Relaxed point defects in Ba2ZrPtO6 (Fm-3m)

Each is one defect in a periodic cell, named by the atoms that it adds and removes. Nearby atoms may have rearranged, and its site needn't be the most stable one. Unless it was free, the lattice is the bulk crystal's, which may come from another functional.

K in place of one Ba atom (Ba11KO36Pt6Zr6, charge +1), loosely relaxed in r2SCAN+rVV10:
60
Lattice="8.1852 4.0926 -4.0926 4.0926 -8.1852 -4.0926 -4.0926 -4.0926 -8.1852" pbc="T T T"
Ba 6.121 -6.158 -14.276
Pt 4.097 -8.194 -12.285
O 6.114 -8.191 -12.261
O 2.088 -8.139 -12.317
O 4.087 -6.183 -12.282
O 8.156 -6.102 -12.278
Zr 4.057 -4.131 -12.28
O 6.132 -4.099 -12.303
Pt 8.147 -4.079 -12.296
O 3.987 -2.069 -12.325
O 0.664 -10.516 -12.182
O 4.104 -8.168 -10.265
Ba 6.126 -6.164 -10.256
O 8.141 -4.084 -10.281
O 3.999 -0.101 -10.268
O -0.029 -8.199 -10.229
Ba 2.06 -6.171 -10.214
O -0.097 -4.101 -10.233
O 4.079 -4.088 -10.197
Ba 2.03 -2.059 -10.241
Ba 6.113 -2.069 -10.197
K 2.129 -10.148 -10.025
Zr 4.066 -8.217 -8.205
O 1.99 -8.128 -8.153
O 8.168 -6.189 -8.215
O -0.137 -6.114 -8.192
O 4.085 -6.126 -8.197
O 10.218 -4.204 -8.231
O 2.064 -4.137 -8.188
Pt 4.087 -4.108 -8.178
O 6.089 -4.076 -8.21
Zr 8.169 -4.104 -8.214
Zr 0.09 -4.023 -8.167
O 4.082 -2.085 -8.154
O 0.061 -2.014 -8.215
O 8.184 -2.049 -8.217
Zr 4.107 0.01 -8.213
O 6.182 -0.029 -8.189
O -2.345 -3.388 -8.104
Ba 6.188 -6.083 -6.293
Ba 2.006 -6.167 -6.185
Ba 6.146 -2.033 -6.173
O 8.184 -0.05 -6.181
Ba 6.11 2.009 -6.195
O 4.083 -8.197 -6.105
O 4.085 -4.175 -6.144
O -0.01 -4.125 -6.136
O 8.195 -4.097 -6.133
Ba 2.037 -2.017 -6.137
O 4.101 -0.017 -6.11
O 2.074 -4.236 -4.097
Pt 0.017 -4.128 -4.112
Zr 4.168 -4 -4.079
O 0.057 -2.102 -4.061
O 4.052 -2.029 -4.094
O 2.055 -0.002 -4.105
Pt 4.066 -0.007 -4.089
O 6.082 -0.049 -4.078
Pt 8.095 3.998 -4.092
Ba 2.01 -2.099 -2.087

K in place of one Ba atom (Ba25KO78Pt13Zr13, charge -1), relaxed in r2SCAN+rVV10:
130
Lattice="12.2778 -4.0926 0 0 -12.2778 -4.0926 -4.0926 0 -12.2778" pbc="T T T"
O 4.093 -12.276 -14.352
O 0.025 -8.16 -14.36
Ba 6.167 -14.322 -14.324
O 0.023 -12.3 -14.291
O 8.161 -12.253 -14.29
K -2.045 -10.229 -14.325
Ba 2.019 -10.231 -14.325
Ba 6.143 -10.236 -14.333
O 4.094 -14.351 -12.28
O 8.161 -14.29 -12.254
O -2.013 -12.301 -12.253
Pt 0.001 -12.278 -12.278
O 2.022 -12.279 -12.278
Zr 4.093 -12.277 -12.282
O 6.164 -12.275 -12.277
Pt 8.185 -12.276 -12.277
O 0.025 -10.265 -12.255
O 8.185 -10.255 -12.276
O 4.091 -10.203 -12.28
O -2.079 -8.16 -12.254
Zr -0.026 -8.212 -12.307
O 2.071 -8.184 -12.278
Pt 4.092 -8.185 -12.28
O 6.114 -8.184 -12.279
Zr 8.189 -8.185 -12.278
O 4.092 -6.165 -12.279
O 0.001 -6.114 -12.279
O 8.183 -6.113 -12.281
O -2.019 -4.092 -12.279
Pt -0.001 -4.092 -12.28
O 2.018 -4.091 -12.278
Zr 4.093 -4.09 -12.277
O 6.162 -4.093 -12.279
O 0 -2.069 -12.279
O 0.004 -12.279 -10.257
O 8.184 -12.275 -10.256
Ba -2.045 -10.231 -10.26
O 4.092 -8.186 -10.261
O 0 -4.091 -10.261
O 8.162 -4.116 -10.265
Ba 6.144 -14.331 -10.238
O 4.093 -12.276 -10.207
Ba 2.04 -10.223 -10.236
Ba 6.14 -10.231 -10.233
O 0 -8.185 -10.209
O 8.186 -8.183 -10.205
Ba 2.035 -6.15 -10.245
Ba -2.037 -6.141 -10.238
Ba 6.144 -6.132 -10.224
O 4.094 -4.093 -10.206
Ba -2.046 -2.018 -10.232
Ba 2.043 -2.039 -10.242
O 8.184 -14.35 -8.187
Zr 0 -12.274 -8.186
O 2.073 -12.276 -8.184
Pt 4.092 -12.275 -8.185
O 6.112 -12.277 -8.186
Zr 8.187 -12.278 -8.186
O 10.259 -12.278 -8.187
O 4.094 -10.257 -8.184
O 0 -10.203 -8.186
O 8.188 -10.206 -8.185
Pt 0.001 -8.186 -8.186
O 2.02 -8.185 -8.185
Zr 4.092 -8.185 -8.186
O 6.167 -8.185 -8.187
Pt 8.188 -8.184 -8.186
O 0 -6.167 -8.188
O 8.185 -6.163 -8.186
O 4.091 -6.111 -8.188
O -2.073 -4.09 -8.185
Zr -0.002 -4.092 -8.188
O 2.071 -4.091 -8.189
Pt 4.092 -4.092 -8.189
O 6.113 -4.092 -8.186
Zr 8.212 -4.065 -8.212
O 0.001 -2.022 -8.184
O 4.093 -12.277 -6.165
O 0 -8.184 -6.164
O 8.188 -8.185 -6.166
Ba 6.151 -6.126 -6.152
O 4.092 -4.091 -6.168
Ba 6.128 -14.311 -6.127
Ba 10.236 -14.314 -6.137
O -0.003 -12.278 -6.115
O 8.186 -12.276 -6.111
Ba 2.046 -10.231 -6.111
Ba 6.134 -10.238 -6.134
Ba 10.244 -10.243 -6.128
O 4.095 -8.181 -6.117
Ba 2.038 -6.143 -6.136
Ba 10.223 -6.132 -6.145
O -0.001 -4.092 -6.113
O 8.183 -4.092 -6.114
Ba 2.047 -2.045 -6.14
O 8.186 -14.295 -4.092
O 2.012 -12.302 -4.118
O 6.162 -12.276 -4.093
Pt 8.185 -12.276 -4.091
O 10.208 -12.276 -4.094
Zr 4.065 -12.249 -4.067
O -0.023 -10.264 -4.118
O 8.184 -10.257 -4.093
O 4.116 -10.195 -4.118
Zr 0.028 -8.211 -4.066
O 2.081 -8.158 -4.119
Pt 4.095 -8.181 -4.096
O 6.116 -8.182 -4.097
Zr 8.185 -8.185 -4.093
O 10.26 -8.186 -4.091
O 4.096 -6.161 -4.096
O 0 -6.113 -4.094
O 8.186 -6.109 -4.093
Pt 0.001 -4.093 -4.093
O 2.02 -4.094 -4.095
Zr 4.092 -4.092 -4.093
O 6.165 -4.089 -4.092
Pt 8.184 -4.089 -4.093
O 10.204 -4.09 -4.095
O 0 -2.071 -4.094
O 4.091 -2.017 -4.092
O 0.002 -4.093 -2.075
O 8.185 -4.089 -2.072
O 8.183 -8.183 -2.02
Ba 2.047 -6.166 -2.047
Ba 6.133 -6.142 -2.04
Ba 10.233 -6.138 -2.047
O 4.092 -4.092 -2.02
Ba 2.054 -2.041 -2.041
Pt -0.001 0.001 -0.001
